Relaxed structures: Pm-3m SrTiO3(100) on Fdd2 Au2O3(010)

4 cells of SrTiO3(100) on 3 of Au2O3(010), with [001] along [103]; the film is strained by +4.6% and −4.5% in the plane and +0.3% along its normal. The learned potential PET-MAD placed the film on the substrate, for up to three pairs of terminations. DFT then relaxed up to 6 Å on each side of the interface, with the rest of the substrate held and the rest of the film rigid, and the same atoms of each slab alone.

The interface (42 Au, 123 O, 20 Sr and 20 Ti atoms), relaxed in r2SCAN+rVV10:
205
Lattice="-5.7702 -5.271 0 5.7702 -5.271 0 0 0 53.76" pbc="T T F"
O -0.831 -7.88 6.529
O -2.754 -2.609 6.529
O 1.093 -2.609 6.529
Au 0.563 -9.151 7.043
Au -1.361 -3.88 7.043
Au 2.486 -3.88 7.043
O -3.851 -5.275 7.31
O -0.004 -5.275 7.31
O 3.843 -5.275 7.31
Au -1.159 -6.694 8.048
Au 2.688 -6.694 8.048
Au 0.764 -1.423 8.048
O -2.52 -8.088 8.67
O 1.327 -8.088 8.67
O -0.597 -2.818 8.67
O -5.314 -5.454 9.684
O -1.467 -5.454 9.684
O 2.38 -5.454 9.684
Au -3.895 -4.036 10.168
Au -0.048 -4.036 10.168
Au 3.799 -4.036 10.168
O -0.715 -7.913 10.756
O -2.639 -2.642 10.756
O 1.208 -2.642 10.756
Au -1.95 -6.505 11.328
Au 1.897 -6.505 11.328
Au -0.026 -1.234 11.328
O -3.365 -5.079 11.804
O 0.482 -5.079 11.804
O 4.329 -5.079 11.804
O -2.403 -7.715 12.903
O 1.444 -7.715 12.903
O -0.48 -2.444 12.903
Au -0.983 -9.141 13.374
Au -2.907 -3.87 13.374
Au 0.94 -3.87 13.374
O -5.51 -5.271 13.961
O -1.663 -5.271 13.961
O 2.184 -5.271 13.961
Au -2.907 -6.672 14.549
Au 0.94 -6.672 14.549
Au -0.983 -1.401 14.549
O -0.48 -8.098 15.02
O -2.403 -2.827 15.02
O 1.444 -2.827 15.02
O -3.365 -5.463 16.118
O 0.482 -5.463 16.118
O 4.329 -5.463 16.118
Au -0.022 -9.307 16.589
Au -1.945 -4.037 16.589
Au 1.902 -4.037 16.589
O -2.625 -7.907 17.177
O 1.222 -7.907 17.177
O -0.701 -2.635 17.177
Au -3.868 -6.505 17.764
Au -0.022 -6.505 17.764
Au 3.825 -6.505 17.764
O -5.288 -5.079 18.235
O -1.442 -5.079 18.235
O 2.405 -5.079 18.235
O -0.48 -7.715 19.334
O -2.403 -2.444 19.334
O 1.444 -2.444 19.334
Au 0.94 -9.141 19.805
Au -0.983 -3.87 19.805
Au 2.864 -3.87 19.805
O -3.586 -5.271 20.392
O 0.26 -5.271 20.392
O 4.107 -5.271 20.392
Au -0.983 -6.672 20.98
Au 2.864 -6.672 20.98
Au 0.94 -1.401 20.98
O -2.403 -8.098 21.451
O 1.444 -8.098 21.451
O -0.48 -2.827 21.451
O -5.288 -5.463 22.549
O -1.442 -5.463 22.549
O 2.405 -5.463 22.549
Au -3.876 -4.051 23.016
Au -0.028 -4.041 23
Au 3.811 -4.019 23.05
O -0.727 -7.891 23.648
O -2.622 -2.661 23.582
O 1.183 -2.624 23.599
Au 1.913 -6.524 24.134
Au -1.965 -6.49 24.222
Au -0.065 -1.234 24.185
O 0.492 -5.117 24.608
O -3.41 -5.112 24.668
O 4.315 -5.051 24.713
O 1.438 -7.679 25.663
O -0.621 -2.491 25.672
O -2.371 -7.651 25.83
Au 0.837 -3.917 26.181
Au -0.951 -9.124 26.3
Au -3.029 -3.929 26.278
O 2.299 -5.111 26.817
O -5.625 -5.367 26.885
Au 1.212 -6.647 27.377
O -2.034 -5.269 27.398
Au -1.125 -1.534 27.383
Au -3.2 -6.86 27.513
O -0.195 -8.02 27.818
O 1.155 -2.923 27.811
O -2.491 -2.929 27.869
O -3.942 -6.21 29.271
O 4.444 -6.17 29.282
O 1.452 -6.096 29.33
Ti -2.557 -4.569 29.343
Ti -0.033 -7.467 29.657
Ti 0.415 -2.39 29.706
O 1.775 -8.885 29.803
O -1.249 -6.184 29.794
Ti 3.109 -4.867 29.797
O -1.04 -3.546 29.875
O -1.334 -8.863 29.983
O 1.723 -3.583 30.171
Sr 0.322 -10.056 31.54
O 0.292 -1.948 31.516
Sr 3.084 -7.636 31.59
Sr -2.651 -7.411 31.608
O 0.354 -7.444 31.592
O 3.157 -5.234 31.551
O -2.662 -4.915 31.631
Sr 0.145 -4.919 31.623
O -1.217 -8.81 33.443
O 1.705 -3.603 33.427
Ti 0.218 -7.516 33.54
Ti -2.678 -4.892 33.501
O -1.164 -3.508 33.466
Ti 0.205 -2.189 33.548
O 1.669 -8.866 33.557
O -4.005 -6.25 33.612
O -1.12 -6.163 33.58
O 1.763 -6.24 33.618
O 4.662 -6.146 33.62
Ti 3.082 -4.892 33.566
Sr 0.267 -10.148 35.488
Sr -2.618 -7.512 35.488
O 0.267 -7.512 35.488
Sr 3.152 -7.512 35.488
O -2.618 -4.877 35.488
Sr 0.267 -4.877 35.488
O 3.152 -4.877 35.488
O 0.267 -2.241 35.488
O -1.176 -8.83 37.445
O 1.709 -8.83 37.445
Ti 0.267 -7.512 37.445
O -4.061 -6.194 37.445
O -1.176 -6.194 37.445
O 1.709 -6.194 37.445
O 4.594 -6.194 37.445
Ti -2.618 -4.877 37.445
Ti 3.152 -4.877 37.445
O -1.176 -3.559 37.445
O 1.709 -3.559 37.445
Ti 0.267 -2.241 37.445
Sr 0.267 -10.148 39.402
Sr -2.618 -7.512 39.402
O 0.267 -7.512 39.402
Sr 3.152 -7.512 39.402
O -2.618 -4.877 39.402
Sr 0.267 -4.877 39.402
O 3.152 -4.877 39.402
O 0.267 -2.241 39.402
O -1.176 -8.83 41.358
O 1.709 -8.83 41.358
Ti 0.267 -7.512 41.358
O -4.061 -6.194 41.358
O -1.176 -6.194 41.358
O 1.709 -6.194 41.358
O 4.594 -6.194 41.358
Ti -2.618 -4.877 41.358
Ti 3.152 -4.877 41.358
O -1.176 -3.559 41.358
O 1.709 -3.559 41.358
Ti 0.267 -2.241 41.358
Sr 0.276 -10.145 43.256
Sr -2.609 -7.51 43.256
O 0.264 -7.514 43.295
Sr 3.161 -7.51 43.256
O -2.621 -4.879 43.295
Sr 0.276 -4.874 43.256
O 3.149 -4.879 43.295
O 0.264 -2.243 43.295
O -1.177 -8.833 45.263
O 1.709 -8.832 45.262
Ti 0.287 -7.506 45.305
O -4.062 -6.197 45.263
O -1.177 -6.197 45.262
O 1.709 -6.197 45.263
O 4.594 -6.197 45.262
Ti -2.598 -4.871 45.305
Ti 3.172 -4.871 45.305
O -1.177 -3.562 45.263
O 1.709 -3.561 45.262
Ti 0.287 -2.235 45.305
Sr 0.289 -10.143 47.007
Sr -2.596 -7.507 47.007
Sr 3.174 -7.507 47.007
Sr 0.289 -4.872 47.007
O 0.26 -7.514 47.211
O -2.625 -4.879 47.211
O 3.145 -4.879 47.211
O 0.26 -2.244 47.211

The strained slab of Pm-3m SrTiO3(100) alone (60 O, 20 Sr and 20 Ti atoms), relaxed in r2SCAN+rVV10:
100
Lattice="-5.7702 -5.271 0 5.7702 -5.271 0 0 0 30.72" pbc="T T F"
O -1.102 -8.85 6.593
O 1.783 -8.834 6.594
O -4 -6.207 6.582
O -1.116 -6.206 6.583
O 1.77 -6.207 6.582
O 4.654 -6.207 6.583
O -1.102 -3.579 6.593
O 1.783 -3.563 6.594
Ti 0.151 -7.521 6.669
Ti -2.734 -4.892 6.669
Ti 3.036 -4.892 6.669
Ti 0.151 -2.25 6.669
Sr 0.19 -10.154 8.412
Sr -2.694 -7.531 8.412
Sr 3.076 -7.531 8.412
Sr 0.191 -4.883 8.412
O 0.303 -7.515 8.518
O -2.583 -4.898 8.518
O 3.188 -4.898 8.518
O 0.303 -2.244 8.518
O 1.623 -8.957 10.47
O -1.262 -8.727 10.47
Ti 0.165 -7.518 10.489
O -3.897 -6.334 10.483
O 1.873 -6.334 10.483
O -1.012 -6.079 10.483
O 4.758 -6.079 10.483
Ti -2.72 -4.895 10.489
Ti 3.05 -4.895 10.489
O 1.623 -3.686 10.471
O -1.262 -3.456 10.47
Ti 0.165 -2.247 10.489
Sr 0.267 -10.16 12.425
Sr -2.618 -7.524 12.425
O 0.267 -7.524 12.425
Sr 3.152 -7.524 12.425
O -2.618 -4.889 12.425
Sr 0.267 -4.889 12.425
O 3.152 -4.889 12.425
O 0.267 -2.253 12.425
O -1.176 -8.842 14.382
O 1.709 -8.842 14.382
Ti 0.267 -7.524 14.382
O -4.061 -6.206 14.382
O -1.176 -6.206 14.382
O 1.709 -6.206 14.382
O 4.594 -6.206 14.382
Ti -2.618 -4.889 14.382
Ti 3.152 -4.889 14.382
O -1.176 -3.571 14.382
O 1.709 -3.571 14.382
Ti 0.267 -2.253 14.382
Sr 0.267 -10.16 16.339
Sr -2.618 -7.524 16.339
O 0.267 -7.524 16.339
Sr 3.152 -7.524 16.339
O -2.618 -4.889 16.339
Sr 0.267 -4.889 16.339
O 3.152 -4.889 16.339
O 0.267 -2.253 16.339
O -1.176 -8.842 18.296
O 1.709 -8.842 18.296
Ti 0.267 -7.524 18.296
O -4.061 -6.206 18.296
O -1.176 -6.206 18.296
O 1.709 -6.206 18.296
O 4.594 -6.206 18.296
Ti -2.618 -4.889 18.296
Ti 3.152 -4.889 18.296
O -1.176 -3.571 18.296
O 1.709 -3.571 18.296
Ti 0.267 -2.253 18.296
Sr 0.276 -10.157 20.193
Sr -2.609 -7.522 20.193
O 0.264 -7.526 20.233
Sr 3.161 -7.522 20.193
O -2.621 -4.891 20.233
Sr 0.276 -4.886 20.193
O 3.149 -4.891 20.233
O 0.264 -2.255 20.233
O -1.177 -8.845 22.201
O 1.708 -8.844 22.199
Ti 0.287 -7.518 22.243
O -4.062 -6.209 22.201
O -1.177 -6.208 22.199
O 1.708 -6.209 22.201
O 4.594 -6.208 22.199
Ti -2.598 -4.883 22.243
Ti 3.172 -4.883 22.243
O -1.177 -3.574 22.201
O 1.709 -3.573 22.199
Ti 0.287 -2.247 22.243
Sr 0.289 -10.155 23.944
Sr -2.596 -7.519 23.944
Sr 3.174 -7.519 23.944
Sr 0.289 -4.884 23.944
O 0.26 -7.526 24.148
O -2.625 -4.891 24.148
O 3.145 -4.891 24.148
O 0.26 -2.255 24.148

The interface (42 Au, 123 O, 20 Sr and 20 Ti atoms), relaxed in r2SCAN+rVV10:
205
Lattice="-5.7702 -5.271 0 5.7702 -5.271 0 0 0 56" pbc="T T F"
O -0.831 -7.88 7.528
O -2.754 -2.609 7.528
O 1.093 -2.609 7.528
Au 0.563 -9.151 8.042
Au -1.361 -3.88 8.042
Au 2.486 -3.88 8.042
O -3.851 -5.275 8.309
O -0.004 -5.275 8.309
O 3.843 -5.275 8.309
Au -1.159 -6.694 9.047
Au 2.688 -6.694 9.047
Au 0.764 -1.423 9.047
O -2.52 -8.088 9.669
O 1.327 -8.088 9.669
O -0.597 -2.818 9.669
O -5.314 -5.454 10.683
O -1.467 -5.454 10.683
O 2.38 -5.454 10.683
Au -3.895 -4.036 11.167
Au -0.048 -4.036 11.167
Au 3.799 -4.036 11.167
O -0.715 -7.913 11.755
O -2.639 -2.642 11.755
O 1.208 -2.642 11.755
Au -1.95 -6.505 12.327
Au 1.897 -6.505 12.327
Au -0.026 -1.234 12.327
O -3.365 -5.079 12.803
O 0.482 -5.079 12.803
O 4.329 -5.079 12.803
O -2.403 -7.715 13.902
O 1.444 -7.715 13.902
O -0.48 -2.444 13.902
Au -0.983 -9.141 14.373
Au -2.907 -3.87 14.373
Au 0.94 -3.87 14.373
O -5.51 -5.271 14.96
O -1.663 -5.271 14.96
O 2.184 -5.271 14.96
Au -2.907 -6.672 15.548
Au 0.94 -6.672 15.548
Au -0.983 -1.401 15.548
O -0.48 -8.098 16.019
O -2.403 -2.827 16.019
O 1.444 -2.827 16.019
O -3.365 -5.463 17.117
O 0.482 -5.463 17.117
O 4.329 -5.463 17.117
Au -0.022 -9.307 17.588
Au -1.945 -4.037 17.588
Au 1.902 -4.037 17.588
O -2.625 -7.907 18.176
O 1.222 -7.907 18.176
O -0.701 -2.635 18.176
Au -3.868 -6.505 18.764
Au -0.022 -6.505 18.764
Au 3.825 -6.505 18.764
O -5.288 -5.079 19.234
O -1.442 -5.079 19.234
O 2.405 -5.079 19.234
O -0.48 -7.715 20.333
O -2.403 -2.444 20.333
O 1.444 -2.444 20.333
Au 0.94 -9.141 20.804
Au -0.983 -3.87 20.804
Au 2.864 -3.87 20.804
O -3.586 -5.271 21.391
O 0.26 -5.271 21.391
O 4.107 -5.271 21.391
Au -0.983 -6.672 21.979
Au 2.864 -6.672 21.979
Au 0.94 -1.401 21.979
O -2.403 -8.098 22.45
O 1.444 -8.098 22.45
O -0.48 -2.827 22.45
O -5.288 -5.463 23.548
O -1.442 -5.463 23.548
O 2.405 -5.463 23.548
Au -3.865 -4.058 24.012
Au -0.018 -4.029 24.034
Au 3.82 -4.037 24.025
O -0.674 -7.93 24.612
O -2.603 -2.672 24.575
O 1.194 -2.609 24.624
Au -1.901 -6.512 25.17
Au 1.964 -6.531 25.191
Au -0.069 -1.222 25.2
O -3.366 -5.177 25.632
O 4.272 -5.119 25.666
O 0.525 -5.031 25.69
O 1.597 -7.802 26.743
O -2.277 -7.593 26.776
O -0.554 -2.405 26.758
Au 1.006 -3.697 27.233
Au -1.047 -9.258 27.28
Au -3.003 -4.145 27.323
O 2.036 -5.251 27.814
Au 0.606 -6.634 28.019
O -0.061 -0.169 28.202
Au -1.283 -1.683 28.538
Au -2.463 -6.689 28.615
O -0.834 -5.469 28.7
O -0.438 -8.168 28.787
O 1.681 -2.586 28.767
O -2.636 -3.106 28.937
O 4.071 -6.534 30.501
O -2.3 -6.617 30.633
Sr 1.491 -6.929 30.828
Sr 4.167 -4.046 30.766
O 1.102 -9.53 30.931
O 1.017 -4.354 30.917
Sr -1.584 -4.226 30.859
Sr 1.016 -1.5 30.88
O -0.287 -7.976 32.631
Ti 1.165 -9.45 32.706
Ti 1.177 -4.217 32.676
O 2.659 -2.982 32.737
O -3.063 -2.95 32.687
O -0.261 -2.74 32.728
Ti -1.784 -6.795 32.849
O 2.453 -5.65 32.812
O -0.54 -5.398 32.849
O 5.276 -5.374 32.82
Ti 4.063 -6.795 32.875
O -3.366 -5.611 32.942
O -1.776 -6.875 34.735
Sr 1.066 -6.806 34.748
O 4 -6.844 34.734
O 1.051 -9.382 34.78
Sr -1.779 -4.187 34.754
O 1.079 -4.178 34.779
Sr 3.987 -4.178 34.759
Sr 1.103 -1.559 34.764
Ti 1.088 -9.453 36.699
O -0.355 -8.135 36.699
O 2.53 -8.135 36.699
Ti -1.798 -6.817 36.699
Ti 3.973 -6.817 36.699
O -3.24 -5.5 36.699
O -0.355 -5.5 36.699
O 2.53 -5.5 36.699
O 5.415 -5.5 36.699
Ti 1.088 -4.182 36.699
O -0.355 -2.864 36.699
O 2.53 -2.864 36.699
O 1.088 -9.453 38.656
O -1.798 -6.817 38.656
Sr 1.088 -6.817 38.656
O 3.973 -6.817 38.656
Sr -1.798 -4.182 38.656
O 1.088 -4.182 38.656
Sr 3.973 -4.182 38.656
Sr 1.088 -1.546 38.656
Ti 1.088 -9.453 40.613
O -0.355 -8.135 40.613
O 2.53 -8.135 40.613
Ti -1.798 -6.817 40.613
Ti 3.973 -6.817 40.613
O -3.24 -5.5 40.613
O -0.355 -5.5 40.613
O 2.53 -5.5 40.613
O 5.415 -5.5 40.613
Ti 1.088 -4.182 40.613
O -0.355 -2.864 40.613
O 2.53 -2.864 40.613
O 1.088 -9.453 42.57
O -1.798 -6.817 42.57
Sr 1.088 -6.817 42.57
O 3.973 -6.817 42.57
Sr -1.798 -4.182 42.57
O 1.088 -4.182 42.57
Sr 3.973 -4.182 42.57
Sr 1.088 -1.546 42.57
Ti 0.992 -9.452 44.499
O -0.316 -8.128 44.512
O 2.572 -8.146 44.514
Ti -1.893 -6.816 44.499
Ti 3.877 -6.816 44.499
O -3.201 -5.493 44.512
O -0.314 -5.511 44.514
O 2.569 -5.493 44.512
O 5.457 -5.511 44.514
Ti 0.992 -4.181 44.499
O -0.316 -2.857 44.512
O 2.571 -2.876 44.514
O 1.125 -9.455 46.464
O -1.76 -6.82 46.464
O 4.01 -6.82 46.464
O 1.125 -4.184 46.464
Sr 0.994 -6.815 46.556
Sr -1.891 -4.179 46.556
Sr 3.879 -4.179 46.556
Sr 0.994 -1.544 46.556
Ti 0.965 -9.45 48.312
Ti -1.92 -6.814 48.312
Ti 3.85 -6.814 48.312
Ti 0.965 -4.179 48.312
O -0.286 -8.131 48.403
O 2.601 -8.143 48.407
O -3.171 -5.495 48.403
O -0.284 -5.507 48.407
O 2.599 -5.495 48.403
O 5.487 -5.507 48.407
O -0.286 -2.86 48.403
O 2.601 -2.872 48.407

The strained slab of Pm-3m SrTiO3(100) alone (60 O, 20 Sr and 20 Ti atoms), relaxed in r2SCAN+rVV10:
100
Lattice="-5.7702 -5.271 0 5.7702 -5.271 0 0 0 30.72" pbc="T T F"
O -1.793 -6.867 6.575
O 3.974 -6.867 6.575
O -4.522 -4.232 6.575
O 1.248 -4.231 6.575
Sr 1.227 -6.866 6.777
Sr -1.752 -4.231 6.778
Sr 4.019 -4.231 6.778
Sr 1.227 -1.596 6.778
O -0.26 -8.175 8.49
Ti -1.706 -6.866 8.484
O -0.281 -5.538 8.49
Ti -4.593 -4.23 8.483
Ti 1.179 -4.232 8.483
O -0.261 -2.903 8.49
Ti -1.704 -1.596 8.483
O -0.282 -0.268 8.49
O -3.166 -5.559 8.559
O 2.603 -5.559 8.559
O -3.145 -2.924 8.559
O 2.626 -2.924 8.559
O -1.688 -6.867 10.486
Sr 1.175 -6.867 10.529
O -4.627 -4.231 10.486
Sr -1.699 -4.231 10.528
O 1.143 -4.231 10.486
Sr 4.071 -4.231 10.528
O -1.688 -1.596 10.486
Sr 1.175 -1.596 10.529
O -0.27 -8.184 12.431
Ti -1.712 -6.867 12.431
O -3.155 -5.549 12.431
O -0.27 -5.549 12.431
O 2.615 -5.549 12.431
Ti -4.598 -4.231 12.431
Ti 1.173 -4.231 12.431
O -3.155 -2.914 12.431
O -0.27 -2.913 12.431
O 2.615 -2.913 12.431
Ti -1.712 -1.596 12.431
O -0.27 -0.278 12.431
O -1.712 -6.867 14.387
Sr 1.173 -6.867 14.387
O -4.598 -4.231 14.387
Sr -1.712 -4.231 14.387
O 1.173 -4.231 14.387
Sr 4.058 -4.231 14.387
O -1.712 -1.596 14.387
Sr 1.173 -1.596 14.387
O -0.27 -8.184 16.344
Ti -1.712 -6.867 16.344
O -3.155 -5.549 16.344
O -0.27 -5.549 16.344
O 2.615 -5.549 16.344
Ti -4.598 -4.231 16.344
Ti 1.173 -4.231 16.344
O -3.155 -2.914 16.344
O -0.27 -2.913 16.344
O 2.615 -2.913 16.344
Ti -1.712 -1.596 16.344
O -0.27 -0.278 16.344
O -1.712 -6.867 18.301
Sr 1.173 -6.867 18.301
O -4.598 -4.231 18.301
Sr -1.712 -4.231 18.301
O 1.173 -4.231 18.301
Sr 4.058 -4.231 18.301
O -1.712 -1.596 18.301
Sr 1.173 -1.596 18.301
Ti 1.077 -9.501 20.23
O -0.231 -8.178 20.244
Ti -1.808 -6.866 20.23
Ti 3.962 -6.866 20.23
O -0.228 -5.56 20.245
O -3.116 -5.542 20.244
O 2.654 -5.542 20.244
Ti 1.077 -4.23 20.23
O -3.114 -2.925 20.245
O -0.231 -2.907 20.244
O 2.657 -2.925 20.245
O -0.229 -0.289 20.245
O -1.675 -6.869 22.195
O -4.56 -4.234 22.195
O 1.21 -4.234 22.195
O -1.675 -1.598 22.195
Sr 1.079 -6.864 22.287
Sr -1.806 -4.229 22.287
Sr 3.964 -4.229 22.287
Sr 1.079 -1.593 22.287
Ti 1.05 -9.499 24.043
Ti -1.835 -6.864 24.043
Ti 3.935 -6.864 24.043
Ti 1.05 -4.228 24.043
O -0.201 -8.18 24.134
O -0.199 -5.556 24.139
O -3.086 -5.545 24.134
O 2.685 -5.545 24.134
O -3.084 -2.921 24.139
O -0.201 -2.909 24.134
O 2.687 -2.921 24.139
O -0.199 -0.286 24.139
